Relaxed point defects in LaSrInS4 (Pnma)

Each is one defect in a periodic cell, named by the atoms that it adds and removes. Nearby atoms may have rearranged, and its site needn't be the most stable one. Unless it was free, the lattice is the bulk crystal's, which may come from another functional.

Sr in place of one La atom (In12La11S48Sr13, charge -1), relaxed in r2SCAN+rVV10:
84
Lattice="11.6107 0 0 0 11.9968 0 0 0 14.545" pbc="T T T"
S 1.528 3.037 0.173
S 1.584 6.993 0.229
S 1.527 10.952 0.172
S 4.878 3.052 1.355
S 4.862 7 1.383
S 4.878 10.945 1.354
Sr 6.95 1.001 1.514
Sr 7.025 5.007 1.475
Sr 7.025 8.991 1.475
In 10.923 2.993 1.572
In 10.945 6.995 1.574
In 10.926 10.997 1.575
Sr 2.981 0.999 2.246
La 3.041 4.97 2.266
La 3.04 9.025 2.269
S 8.658 3.011 2.82
S 8.685 6.999 2.837
S 8.659 10.986 2.819
S 0.032 0.999 2.996
S 0.129 4.991 2.972
S 0.13 8.999 2.971
S 5.998 1 4.339
S 5.967 5.016 4.314
S 5.968 8.985 4.313
S 2.891 6.997 4.434
S 2.904 3.032 4.478
S 2.904 10.966 4.478
La 8.889 0.998 4.962
La 8.842 4.997 5.003
La 8.841 8.998 5.005
Sr 1.259 0.998 5.742
In 5.15 3.004 5.687
In 5.142 7.002 5.707
In 5.149 10.995 5.687
Sr 1.238 5.007 5.78
Sr 1.239 8.99 5.78
S 10.692 3.007 5.897
S 10.678 6.997 5.908
S 10.691 10.986 5.898
S 7.404 3.017 7.062
S 7.407 7.001 7.066
S 7.403 10.985 7.063
S 4.222 0.997 7.517
S 4.224 5.01 7.516
S 4.221 8.982 7.517
S 0.94 1 8.619
S 0.935 5.003 8.644
S 0.934 8.999 8.646
In 6.479 1 8.844
Sr 10.38 2.997 8.76
Sr 10.386 6.999 8.779
Sr 10.377 11.002 8.76
In 6.483 4.997 8.854
In 6.482 8.996 8.853
La 2.783 3.001 9.518
La 2.789 7 9.532
La 2.786 10.998 9.521
S 8.73 1 10.113
S 8.742 4.997 10.116
S 8.741 9.001 10.114
S 5.671 2.998 10.251
S 5.681 6.997 10.257
S 5.676 10.999 10.251
S 11.458 3.003 11.553
S 11.483 7.001 11.592
S 11.457 10.998 11.552
S 2.912 1.001 11.698
S 2.925 4.994 11.696
S 2.924 9.001 11.698
La 8.577 3.002 12.292
La 8.577 7.001 12.289
La 8.577 10.997 12.291
In 0.647 1.002 12.961
In 0.661 4.983 12.988
In 0.66 9.019 12.986
Sr 4.568 2.997 13.058
Sr 4.558 6.998 13.06
Sr 4.567 11 13.056
S 6.732 0.999 13.175
S 6.725 5.005 13.15
S 6.725 8.993 13.151
S 9.997 1.008 14.299
S 9.981 5.019 14.315
S 9.983 8.988 14.319

Sr in place of one In atom (In11La12S48Sr13, charge -1), relaxed in r2SCAN+rVV10:
84
Lattice="11.6107 0 0 0 11.9968 0 0 0 14.545" pbc="T T T"
S 1.583 6.992 0.221
S 1.664 3.133 0.364
S 1.656 10.842 0.353
Sr 7.084 0.999 1.445
S 4.903 3.001 1.362
S 4.888 6.997 1.365
S 4.901 10.993 1.358
Sr 7.053 4.996 1.488
Sr 7.053 8.997 1.485
In 10.929 2.998 1.599
In 10.933 6.994 1.586
In 10.928 10.991 1.601
La 3.078 0.998 2.274
La 3.045 4.997 2.267
La 3.046 8.993 2.27
S 8.672 3.006 2.883
S 8.67 6.998 2.86
S 8.67 10.987 2.881
S 0.167 0.995 2.971
S 0.114 5.008 3
S 0.115 8.979 2.999
S 5.931 0.999 4.272
S 5.939 4.998 4.29
S 5.938 8.995 4.288
S 2.886 2.997 4.438
S 2.872 6.996 4.439
S 2.888 10.996 4.44
La 8.823 0.996 5.025
La 8.838 5 5.018
La 8.835 8.993 5.019
In 5.148 2.994 5.688
In 5.13 6.997 5.686
In 5.15 11 5.688
Sr 1.227 0.998 5.778
Sr 1.226 4.997 5.771
Sr 1.227 8.995 5.77
S 10.682 2.994 5.9
S 10.676 6.996 5.913
S 10.682 10.995 5.901
S 7.408 2.995 7.024
S 7.388 6.999 7.034
S 7.408 11.006 7.023
S 4.228 0.998 7.471
S 4.217 5.004 7.473
S 4.217 8.987 7.474
S 0.931 0.998 8.643
S 0.942 5.013 8.624
S 0.942 8.986 8.623
Sr 10.383 3.018 8.77
In 6.469 5.014 8.828
Sr 10.389 6.999 8.771
In 6.468 8.977 8.828
Sr 10.381 10.977 8.77
In 6.473 0.997 8.855
La 2.795 2.997 9.511
La 2.771 6.999 9.527
La 2.796 10.998 9.512
S 8.739 0.998 10.095
S 8.703 5.021 10.083
S 8.701 8.974 10.082
S 5.689 3.025 10.212
S 5.64 6.996 10.231
S 5.69 10.967 10.211
S 3.125 0.999 11.523
S 11.385 3.161 11.533
S 11.379 10.836 11.531
S 11.455 7.007 11.569
S 2.915 4.996 11.7
S 2.918 8.996 11.699
La 8.587 3.003 12.279
La 8.583 6.999 12.28
La 8.587 10.99 12.279
Sr 4.586 3.003 13.03
In 0.648 5.035 12.969
Sr 4.563 6.996 13.045
In 0.653 8.974 12.979
Sr 4.587 10.99 13.026
Sr 0.736 0.998 13.09
S 6.708 0.998 13.113
S 6.739 5.008 13.163
S 6.736 8.985 13.161
S 10.002 5.016 14.354
S 9.999 8.979 14.359
S 9.798 1.003 14.481

La in place of one S atom (In12La13S47Sr12, charge +1), loosely relaxed in r2SCAN+rVV10:
84
Lattice="11.6107 0 0 0 11.9968 0 0 0 14.545" pbc="T T T"
S 1.513 3.022 0.225
S 1.524 11.017 0.243
S 1.462 7.005 0.297
S 4.867 3.039 1.315
Sr 7.083 0.942 1.426
Sr 7.108 5.153 1.365
S 4.772 6.988 1.374
S 4.822 11.082 1.404
In 10.843 3.092 1.551
In 10.861 10.968 1.567
In 10.956 7.12 1.716
Sr 6.858 9.027 1.707
La 2.824 0.95 2.093
La 2.796 5.098 2.128
La 2.958 9.036 2.278
S 8.556 3.055 2.811
S 8.699 7.069 2.804
S 11.567 1.067 2.894
S 8.651 11.008 2.884
S 0.03 5.012 3.055
S 0.108 9.09 3.075
In 5.429 3.156 3.735
S 6.147 5.353 4.199
S 2.774 11.062 4.231
S 2.973 3.017 4.341
S 6.097 0.986 4.445
S 2.82 6.996 4.369
S 5.875 9.02 4.513
La 8.925 1.095 4.998
La 8.962 5.056 5.005
La 8.868 9.03 5.057
Sr 1.149 1.003 5.511
In 4.993 7.015 5.844
S 10.806 3.03 5.877
Sr 1.341 5.018 5.886
S 10.74 7.056 5.923
Sr 1.31 9.065 5.862
S 10.713 11.099 5.955
In 4.957 10.929 6.118
La 4.916 2.258 6.946
S 7.632 3.233 6.951
S 7.359 6.846 7.151
S 7.727 10.434 7.262
S 4.042 5.058 7.465
S 4.026 8.724 7.655
S 2.326 1.104 8.062
Sr 10.132 3.034 8.676
S 0.743 4.99 8.72
S 0.863 8.972 8.738
In 6.624 0.519 8.848
Sr 10.239 6.981 8.759
Sr 10.269 10.849 8.785
In 6.447 5.003 8.85
In 6.498 8.803 8.87
La 2.664 6.937 9.611
La 2.832 10.832 9.665
S 5.305 2.979 9.919
La 2.415 3.121 9.941
S 8.818 0.933 10.204
S 8.664 4.946 10.206
S 5.605 6.917 10.3
S 8.732 8.905 10.3
S 5.627 10.699 10.379
S 11.483 2.912 11.523
S 11.51 10.996 11.499
S 11.434 6.933 11.577
S 2.885 0.913 11.799
S 2.886 8.914 11.846
S 2.89 5.065 11.945
La 8.634 2.932 12.328
La 8.592 10.932 12.341
La 8.582 6.952 12.352
Sr 4.657 2.948 12.904
In 0.598 8.966 12.918
In 0.623 0.915 13.01
In 0.591 4.977 13.004
S 6.718 0.962 13.121
S 6.72 4.907 13.109
Sr 4.661 7 13.079
Sr 4.597 10.919 13.112
S 6.795 8.944 13.37
S 9.96 0.956 14.293
S 9.959 4.895 14.308
S 10.067 9.029 14.318

La in place of one S atom (In12La13S47Sr12, charge +3, atomic moments summing to 1.2 μB), loosely relaxed in r2SCAN+rVV10:
84
Lattice="11.6107 0 0 0 11.9968 0 0 0 14.545" pbc="T T T"
S 1.52 3.023 0.161
S 1.498 6.997 0.238
S 1.524 10.968 0.16
S 4.82 6.996 1.283
S 4.813 2.988 1.393
S 4.815 11.005 1.396
Sr 6.969 5.004 1.477
Sr 6.969 8.989 1.478
In 10.909 3.046 1.596
In 10.909 10.943 1.594
Sr 6.88 0.999 1.675
In 10.944 6.998 1.657
La 2.871 0.997 2.09
La 2.951 5.037 2.186
La 2.954 8.955 2.189
S 8.645 3.003 2.793
S 8.659 6.997 2.754
S 8.645 10.99 2.794
S 0.037 0.995 2.9
S 0.084 4.992 3.012
S 0.087 9.003 3.013
S 2.743 3.007 4.217
S 5.978 5.131 4.248
S 5.973 8.866 4.248
S 2.744 10.988 4.219
S 2.83 6.997 4.366
S 6.067 0.999 4.592
La 8.955 0.998 4.945
La 8.9 5.005 4.945
La 8.899 8.988 4.946
In 4.942 3.275 5.458
In 4.941 10.721 5.463
Sr 1.192 0.999 5.588
In 5.026 6.998 5.734
Sr 1.268 4.99 5.811
Sr 1.268 9.005 5.813
S 10.743 2.973 5.927
S 10.697 6.996 5.892
S 10.743 11.02 5.927
S 7.551 3.211 7.035
S 7.409 6.996 7.037
S 7.552 10.783 7.038
S 4.109 5.086 7.486
S 4.103 8.919 7.49
La 5.742 0.998 7.574
S 2.786 0.998 7.931
Sr 10.099 3.09 8.706
S 0.754 5.011 8.663
In 6.504 5.085 8.703
Sr 10.208 6.994 8.745
In 6.502 8.907 8.701
S 0.751 8.978 8.666
Sr 10.099 10.9 8.705
La 2.676 6.998 9.497
La 2.481 3.114 9.739
La 2.483 10.874 9.737
S 5.378 2.993 9.957
S 5.381 10.997 9.959
S 8.631 4.969 10.218
S 5.615 6.995 10.166
S 8.631 9.018 10.217
S 8.823 0.996 10.353
In 6.417 0.997 10.814
S 11.558 2.948 11.439
S 11.559 11.046 11.437
S 11.429 6.998 11.542
S 2.934 0.997 11.761
S 2.915 5.094 11.762
S 2.918 8.899 11.763
La 8.564 6.994 12.311
La 8.827 3.074 12.506
La 8.827 10.918 12.505
In 0.676 0.997 13.009
In 0.664 5.041 12.955
Sr 4.693 6.995 12.985
In 0.666 8.954 12.956
Sr 4.487 3.087 13.117
S 6.757 4.907 13.141
S 6.758 9.083 13.142
Sr 4.488 10.907 13.118
S 6.699 0.999 13.228
S 10.017 0.998 14.291
S 10.042 4.993 14.3
S 10.044 9.003 14.297

La in place of one S atom (In12La13S47Sr12, charge +5), loosely relaxed in r2SCAN+rVV10:
84
Lattice="11.6107 0 0 0 11.9968 0 0 0 14.545" pbc="T T T"
S 1.528 3.014 0.157
S 1.486 6.996 0.235
S 1.529 10.978 0.157
S 4.818 6.999 1.244
S 4.823 2.983 1.447
Sr 7.005 5.001 1.405
Sr 7.007 8.996 1.407
S 4.824 11.012 1.451
In 10.899 3.02 1.583
In 10.905 10.972 1.588
Sr 6.876 0.999 1.692
In 10.97 6.997 1.663
La 2.86 0.999 2.086
La 2.956 5.046 2.17
La 2.955 8.951 2.171
S 8.683 6.998 2.708
S 8.627 2.985 2.811
S 8.631 11.01 2.812
S 0.047 1 2.93
S 0.081 4.962 3.009
S 0.086 9.029 3.008
S 6.053 5.211 4.146
S 6.051 8.787 4.15
S 2.794 3.01 4.274
S 2.787 10.991 4.272
S 2.851 6.999 4.365
S 5.872 0.996 4.84
La 8.951 5.016 4.887
La 8.948 8.977 4.89
La 8.961 1.002 4.957
In 5.015 3.407 5.33
In 5.001 10.587 5.332
Sr 1.204 1.002 5.625
In 5.054 6.995 5.698
Sr 1.265 4.991 5.803
Sr 1.262 9.007 5.803
S 10.73 2.961 5.948
S 10.716 6.997 5.874
S 10.728 11.036 5.944
S 7.448 3.204 6.924
S 7.453 10.789 6.933
S 7.394 6.998 7.034
S 4.207 4.93 7.338
S 4.206 9.069 7.335
La 5.826 0.999 7.743
S 2.947 1.002 7.885
Sr 10.061 3.096 8.711
S 0.761 4.989 8.655
In 6.503 5.11 8.703
Sr 10.207 6.996 8.717
In 6.507 8.889 8.709
S 0.756 9.006 8.655
Sr 10.06 10.902 8.708
La 2.557 7.001 9.567
La 2.467 3.085 9.754
La 2.46 10.911 9.753
S 5.377 3.009 9.977
S 5.372 10.985 9.971
S 5.473 6.999 10.073
S 8.604 5 10.187
S 8.609 8.994 10.19
S 8.691 0.998 10.281
In 6.305 0.996 10.927
S 11.542 2.931 11.422
S 11.541 11.07 11.423
S 11.451 6.999 11.513
S 2.954 1 11.776
S 2.893 5.08 11.758
S 2.899 8.919 11.76
La 8.599 6.999 12.334
La 8.809 3.064 12.481
La 8.811 10.935 12.484
Sr 4.699 6.997 12.944
In 0.672 1.002 13.013
In 0.646 5.029 12.955
In 0.65 8.967 12.954
S 6.754 4.915 13.083
S 6.753 9.085 13.084
Sr 4.464 3.107 13.17
Sr 4.463 10.894 13.175
S 6.694 1.001 13.294
S 10.016 1.002 14.302
S 10.034 4.969 14.288
S 10.039 9.029 14.287

La in place of one S atom (In12La13S47Sr12, charge -1), relaxed in r2SCAN+rVV10:
84
Lattice="11.6107 0 0 0 11.9968 0 0 0 14.545" pbc="T T T"
S 1.335 3.057 0.047
S 1.662 7 0.174
S 1.705 10.746 0.179
Sr 7.691 0.962 1.193
S 4.717 2.882 1.344
S 4.892 6.967 1.414
In 10.368 3.163 1.489
In 10.951 6.979 1.517
Sr 7.06 8.926 1.549
S 5.034 11.273 1.505
In 10.861 10.818 1.584
La 2.239 1.031 1.69
Sr 6.939 4.845 1.668
La 2.892 5.019 2.148
La 3.178 9.076 2.313
S 8.7 6.866 2.819
S 11.372 0.95 2.892
S 0.088 4.984 2.885
S 0.204 8.929 2.949
S 8.604 10.902 2.971
S 7.587 2.544 3.577
La 4.935 1.291 3.698
S 2.652 2.889 4.074
S 2.887 11.185 4.206
S 6.007 8.932 4.307
S 5.934 5.132 4.438
S 2.88 6.977 4.394
La 8.897 8.872 5.042
La 8.735 4.927 5.136
La 8.819 0.827 5.321
Sr 1.207 0.972 5.679
Sr 1.241 4.934 5.68
In 5.139 7.08 5.745
Sr 1.352 9.012 5.725
S 10.678 2.924 5.782
S 10.814 10.9 5.845
S 10.747 6.918 5.858
In 5.505 11 5.879
In 5.263 3.139 6.141
S 7.493 6.943 7.122
S 7.807 10.707 7.229
S 7.641 3.044 7.325
S 4.347 9.049 7.491
S 4.254 5.1 7.667
S 4.197 0.976 7.977
S 0.958 1.032 8.582
S 0.978 5.019 8.566
S 1.022 9.002 8.568
Sr 10.404 3.039 8.689
Sr 10.427 7.014 8.705
Sr 10.461 10.977 8.721
In 6.577 5.096 8.939
In 6.578 9.012 8.917
In 6.459 1.093 9.156
La 2.789 3.02 9.559
La 2.785 7.026 9.565
La 2.787 11.022 9.608
S 8.819 1.028 10.116
S 8.846 8.974 10.15
S 8.828 5.049 10.182
S 5.729 7.062 10.323
S 5.745 3.159 10.393
S 5.784 10.962 10.383
S 11.476 3.105 11.44
S 11.595 7.099 11.429
S 11.605 10.965 11.452
S 2.974 5.031 11.706
S 3.034 9.014 11.724
S 2.969 1.03 11.765
La 8.555 10.992 12.178
La 8.625 3.062 12.294
La 8.587 7.04 12.292
In 0.603 1.088 12.698
In 0.697 5.124 12.873
In 0.736 8.992 12.929
S 6.746 1.058 13.082
Sr 4.612 3.051 13.065
Sr 4.616 7.008 13.104
Sr 4.613 11.03 13.17
S 6.783 5.013 13.314
S 6.751 9.035 13.251
S 10.059 0.641 14.044
S 10.064 5.325 14.045
S 10.077 9.001 14.33

La in place of one S atom (In12La13S47Sr12, charge -3), relaxed in r2SCAN+rVV10:
84
Lattice="11.6107 0 0 0 11.9968 0 0 0 14.545" pbc="T T T"
S 1.766 3.445 0.147
S 1.723 6.996 0.158
S 1.893 10.489 0.308
Sr 7.223 0.996 1.339
S 5.014 2.972 1.255
S 5.026 6.956 1.347
S 5.095 10.949 1.288
In 10.769 3.173 1.446
Sr 7.139 4.963 1.465
In 10.924 6.969 1.532
Sr 7.173 8.971 1.486
In 11.027 10.657 1.798
La 3.16 4.969 2.236
S 0.41 0.941 2.325
La 3.258 8.931 2.332
La 3.468 0.927 2.409
S 8.687 2.949 2.918
S 0.166 4.992 2.895
S 8.678 6.97 2.915
S 8.752 11.024 2.881
S 0.28 8.756 3.067
S 5.933 0.971 4.241
S 2.756 2.973 4.193
S 5.91 4.851 4.319
S 5.905 9.084 4.323
S 2.777 10.937 4.269
S 2.917 6.929 4.41
La 8.824 4.968 5.026
La 8.845 8.962 5.031
La 8.635 0.97 5.156
Sr 1.162 0.97 5.47
In 5.248 6.964 5.542
S 10.734 2.9 5.702
Sr 1.24 4.948 5.676
S 10.765 11.007 5.697
Sr 1.327 8.943 5.796
In 4.944 2.844 5.939
S 10.736 6.958 5.927
In 4.967 11.133 5.973
S 7.682 3.218 7.041
S 7.469 6.998 6.967
S 7.708 10.739 7.029
S 4.197 8.673 7.532
S 4.243 5.323 7.554
S 1.219 1.024 8.391
In 6.193 1.025 8.482
Sr 10.332 3.168 8.532
S 1.037 4.961 8.529
Sr 10.344 10.892 8.54
S 1.011 9.117 8.627
In 6.546 8.892 8.737
In 6.53 5.106 8.764
Sr 10.561 7.017 8.782
La 3.239 3.133 9.118
La 3.253 10.919 9.115
La 2.823 7.022 9.506
S 8.748 5.137 9.996
S 8.774 8.912 10.006
S 9.084 1.025 10.058
S 5.87 10.843 10.249
S 5.862 3.149 10.255
S 5.755 7.023 10.296
S 3.195 1.004 11.198
La 0.369 1.052 11.152
S 11.146 3.545 11.493
S 2.962 4.981 11.53
S 11.481 7.055 11.624
S 2.954 9.061 11.556
S 11.102 10.597 11.684
La 8.316 10.988 12.005
La 8.371 3.048 12.068
La 8.524 6.998 12.213
S 6.607 0.985 13.02
Sr 4.47 3.009 12.955
In 0.785 5.129 12.994
Sr 4.514 7.016 13.031
Sr 4.476 10.996 12.993
In 0.811 8.928 13.054
S 6.679 5.041 13.159
S 6.731 8.967 13.184
In 0.853 0.929 14.183
S 9.717 1.522 14.214
S 9.96 5.231 14.371
S 10.078 9.022 14.533

La in place of one S atom (In12La13S47Sr12, charge +2, atomic moments summing to 0.7 μB), loosely relaxed in r2SCAN+rVV10:
84
Lattice="11.6107 0 0 0 11.9968 0 0 0 14.545" pbc="T T T"
S 1.515 3.022 0.223
S 1.468 7 0.297
S 1.53 11.016 0.251
S 4.859 3.034 1.298
Sr 7.09 0.935 1.408
Sr 7.111 5.161 1.364
S 4.774 6.992 1.384
S 4.825 11.089 1.418
In 10.841 3.089 1.546
In 10.864 10.964 1.567
In 10.965 7.119 1.72
Sr 6.869 9.029 1.689
La 2.828 0.951 2.108
La 2.796 5.1 2.135
La 2.97 9.044 2.289
S 8.539 3.051 2.807
S 8.704 7.074 2.807
S 11.572 1.064 2.89
S 8.651 11.007 2.879
S 0.025 5.007 3.054
S 0.122 9.096 3.076
In 5.455 3.147 3.692
S 6.146 5.34 4.221
S 2.83 11.068 4.305
S 2.993 3.019 4.355
S 2.823 7.005 4.377
S 6.084 0.979 4.47
S 5.887 9.043 4.506
La 8.933 1.092 4.979
La 8.958 5.05 4.999
La 8.879 9.035 5.059
Sr 1.136 1.009 5.51
In 4.989 7.041 5.838
S 10.793 3.033 5.881
Sr 1.327 5.022 5.878
S 10.73 7.052 5.926
Sr 1.302 9.067 5.869
S 10.712 11.097 5.957
In 5.007 10.922 6.104
La 4.877 2.369 6.871
S 7.615 3.179 6.978
S 7.35 6.863 7.141
S 7.705 10.493 7.273
S 4.037 5.106 7.487
S 4.046 8.81 7.646
S 2.397 1.088 8.028
Sr 10.137 3.022 8.683
S 0.745 4.978 8.721
S 0.852 8.962 8.745
In 6.464 4.99 8.848
Sr 10.241 6.972 8.769
Sr 10.265 10.851 8.787
In 6.577 0.491 8.868
In 6.499 8.797 8.881
La 2.654 6.934 9.62
La 2.764 10.837 9.709
S 5.329 2.874 9.845
La 2.398 3.094 9.93
S 8.754 0.93 10.163
S 8.661 4.937 10.209
S 5.59 6.897 10.293
S 8.721 8.907 10.296
S 5.602 10.719 10.366
S 11.479 2.897 11.519
S 11.514 11.006 11.499
S 11.443 6.932 11.583
S 2.88 0.915 11.812
S 2.902 5.045 11.921
S 2.892 8.906 11.856
La 8.644 2.935 12.345
La 8.596 10.926 12.349
La 8.59 6.951 12.36
Sr 4.665 2.938 12.897
In 0.601 8.966 12.927
In 0.625 0.92 13.031
In 0.602 4.971 13.006
S 6.721 0.956 13.109
S 6.724 4.9 13.106
Sr 4.659 6.988 13.086
Sr 4.588 10.921 13.128
S 6.789 8.948 13.352
S 9.957 0.955 14.295
S 9.965 4.893 14.308
S 10.066 9.03 14.318

La in place of one S atom (In12La13S47Sr12, charge +4, atomic moments summing to 0.6 μB), loosely relaxed in r2SCAN+rVV10:
84
Lattice="11.6107 0 0 0 11.9968 0 0 0 14.545" pbc="T T T"
S 1.521 3.013 0.17
S 1.49 6.996 0.245
S 1.526 10.963 0.162
S 4.815 6.989 1.27
S 4.81 2.966 1.416
Sr 7.013 8.973 1.418
S 4.826 10.985 1.428
Sr 6.962 4.987 1.483
In 10.901 3.021 1.605
In 10.901 10.946 1.593
Sr 6.874 0.983 1.689
In 10.955 6.98 1.668
La 2.864 0.989 2.094
La 2.948 5.028 2.184
La 2.94 8.941 2.162
S 8.672 6.973 2.74
S 8.627 2.971 2.821
S 8.636 10.986 2.805
S 0.043 0.979 2.917
S 0.078 4.965 3.02
S 0.079 9.005 3.018
S 2.728 2.999 4.226
S 6.073 8.723 4.155
S 5.984 5.098 4.255
S 2.793 10.967 4.258
S 2.842 6.998 4.358
S 5.939 0.89 4.705
La 8.907 4.98 4.939
La 8.948 8.963 4.912
La 8.946 0.97 4.969
In 5.051 10.581 5.257
In 4.876 3.32 5.515
Sr 1.197 0.984 5.602
In 5.038 6.979 5.721
Sr 1.261 4.985 5.815
Sr 1.275 8.991 5.807
S 10.735 2.944 5.941
S 10.706 6.977 5.89
S 10.746 11.011 5.934
S 7.536 3.21 7.035
S 7.406 7.011 7.042
S 7.502 10.822 6.963
S 4.227 9.134 7.314
S 4.102 5.153 7.479
La 5.747 1.054 7.627
S 2.836 1.015 7.92
Sr 10.082 3.098 8.717
S 0.748 5.007 8.675
In 6.502 5.119 8.716
Sr 10.213 7.004 8.739
In 6.524 8.929 8.693
S 0.782 9 8.657
Sr 10.085 10.908 8.704
La 2.618 6.995 9.547
La 2.461 3.108 9.763
La 2.48 10.911 9.761
S 5.389 11.023 9.95
S 5.371 3.018 9.964
S 5.545 7.043 10.116
S 8.618 4.997 10.219
S 8.628 9.019 10.204
S 8.794 1.002 10.352
In 6.394 1.02 10.85
S 11.549 2.95 11.449
S 11.554 11.057 11.436
S 11.441 7.002 11.538
S 2.936 1.009 11.783
S 2.906 5.097 11.772
S 2.917 8.919 11.767
La 8.581 7.006 12.33
La 8.82 3.083 12.514
La 8.826 10.93 12.503
In 0.671 1.002 13.022
In 0.655 5.037 12.969
Sr 4.703 7.007 12.97
In 0.663 8.963 12.959
Sr 4.486 3.103 13.142
S 6.761 4.926 13.139
S 6.755 9.098 13.101
Sr 4.485 10.915 13.145
S 6.698 1.011 13.252
S 10.014 1.002 14.308
S 10.04 4.985 14.305
S 10.038 9.015 14.302

La in place of one S atom (In12La13S47Sr12, charge -2, atomic moments summing to 0.6 μB), loosely relaxed in r2SCAN+rVV10:
84
Lattice="11.6107 0 0 0 11.9968 0 0 0 14.545" pbc="T T T"
S 10.117 9.056 0.015
S 1.729 3.424 0.097
S 1.726 6.989 0.157
S 2.017 10.426 0.325
Sr 7.265 0.997 1.311
S 5.01 2.955 1.251
S 5.038 6.947 1.348
S 5.163 10.937 1.332
In 10.817 3.17 1.396
Sr 7.153 4.952 1.44
Sr 7.227 8.941 1.449
In 10.941 6.969 1.548
In 11.011 10.642 1.876
La 3.146 4.955 2.199
S 0.428 0.9 2.374
La 3.509 0.901 2.436
La 3.32 8.934 2.384
S 8.724 2.946 2.883
S 0.192 4.987 2.873
S 8.702 6.946 2.932
S 8.735 11.004 2.901
S 0.332 8.751 3.095
S 5.944 0.991 4.239
S 2.732 2.966 4.169
S 5.902 4.824 4.306
S 5.945 9.012 4.272
S 2.938 6.92 4.42
S 2.887 10.951 4.437
La 8.776 4.942 5.043
La 8.878 8.947 5.039
La 8.688 0.975 5.127
Sr 1.179 0.986 5.534
In 5.239 6.924 5.563
S 10.735 2.918 5.698
Sr 1.231 4.951 5.655
S 10.793 10.998 5.712
Sr 1.337 8.926 5.824
In 5.188 11.01 5.806
In 4.888 2.885 5.889
S 10.715 6.931 5.929
S 7.614 3.021 7.033
S 7.439 6.997 6.952
S 7.701 10.774 7.009
S 4.219 5.351 7.542
S 4.216 8.861 7.504
In 5.888 1.005 8.305
S 1.15 1.03 8.473
Sr 10.303 3.15 8.521
S 1.025 4.985 8.506
S 0.993 9.101 8.643
Sr 10.357 10.923 8.568
In 6.47 5.101 8.764
Sr 10.543 7.015 8.783
In 6.52 8.948 8.776
La 3.147 3.126 9.148
La 3.134 10.931 9.29
La 2.821 7.037 9.486
S 8.684 5.128 9.928
S 8.762 8.932 9.991
S 9.128 1.035 10.108
S 5.826 3.048 10.154
S 5.869 10.952 10.224
S 5.723 7.046 10.287
S 3.131 1.024 11.281
La 0.288 1.168 11.306
S 11.086 3.695 11.416
S 2.951 4.992 11.503
S 11.48 7.1 11.618
S 2.965 9.077 11.561
S 11.158 10.618 11.661
La 8.357 3.056 12.042
La 8.35 11.008 12.008
La 8.515 6.986 12.173
S 6.617 1.002 13.017
Sr 4.468 3.017 12.952
In 0.767 5.172 12.991
Sr 4.496 7.027 13.04
Sr 4.512 10.999 13.037
S 6.651 5.042 13.118
In 0.814 8.948 13.077
S 6.743 8.961 13.155
S 9.791 1.505 14.142
In 0.929 0.798 14.276
S 9.941 5.25 14.366

La in place of one Sr atom (In12La13S48Sr11, charge +1), relaxed in r2SCAN+rVV10:
84
Lattice="11.6107 0 0 0 11.9968 0 0 0 14.545" pbc="T T T"
S 1.585 2.996 0.231
S 1.586 6.995 0.231
S 1.583 10.997 0.228
S 4.865 3.009 1.373
S 4.867 6.997 1.373
S 4.865 10.986 1.372
Sr 7.028 0.999 1.493
Sr 7.031 4.998 1.495
Sr 7.031 8.998 1.495
In 10.938 3.003 1.571
In 10.939 6.996 1.576
In 10.939 10.989 1.573
La 3.033 0.998 2.195
La 3.012 5.007 2.232
La 3.012 8.985 2.232
S 8.675 6.998 2.848
S 8.685 2.993 2.852
S 8.686 11.003 2.851
S 0.161 0.999 2.993
S 0.122 4.996 2.983
S 0.125 8.996 2.982
S 5.916 1 4.302
S 5.941 4.984 4.305
S 5.941 9.011 4.305
S 2.853 2.975 4.431
S 2.896 6.997 4.415
S 2.853 11.021 4.432
La 8.795 0.998 5.018
La 8.84 5.001 5.001
La 8.839 8.992 5.002
In 5.143 3.001 5.712
In 5.148 6.997 5.691
In 5.144 10.995 5.71
La 1.232 0.999 5.77
Sr 1.248 5.028 5.778
Sr 1.248 8.965 5.777
S 10.731 2.959 5.889
S 10.674 6.996 5.908
S 10.733 11.033 5.889
S 7.43 2.986 7.048
S 7.397 7.002 7.048
S 7.43 11.016 7.049
S 4.17 0.999 7.461
S 4.216 4.983 7.48
S 4.216 9.01 7.478
S 0.917 0.999 8.596
S 0.926 4.996 8.64
S 0.923 9 8.639
Sr 10.354 3.006 8.767
Sr 10.371 6.997 8.778
Sr 10.352 10.989 8.766
In 6.487 0.998 8.853
In 6.469 5.005 8.85
In 6.468 8.99 8.85
La 2.771 3.014 9.543
La 2.763 6.998 9.541
La 2.767 10.976 9.542
S 8.736 0.999 10.127
S 8.718 5 10.118
S 8.717 8.994 10.117
S 5.655 2.991 10.22
S 5.649 6.998 10.234
S 5.652 11.003 10.219
S 11.478 2.992 11.564
S 11.474 6.999 11.572
S 11.479 11.007 11.563
S 2.915 0.997 11.691
S 2.924 4.997 11.711
S 2.924 8.996 11.712
La 8.592 3.003 12.295
La 8.583 6.998 12.295
La 8.593 10.992 12.294
In 0.664 1 12.972
Sr 4.583 2.994 13.041
In 0.661 4.998 12.962
Sr 4.581 6.997 13.049
In 0.66 9 12.962
Sr 4.584 11 13.04
S 6.749 0.998 13.166
S 6.741 4.993 13.168
S 6.741 9.001 13.168
S 10.024 5.002 14.323
S 10.025 9.003 14.326
S 10.034 1.005 14.356
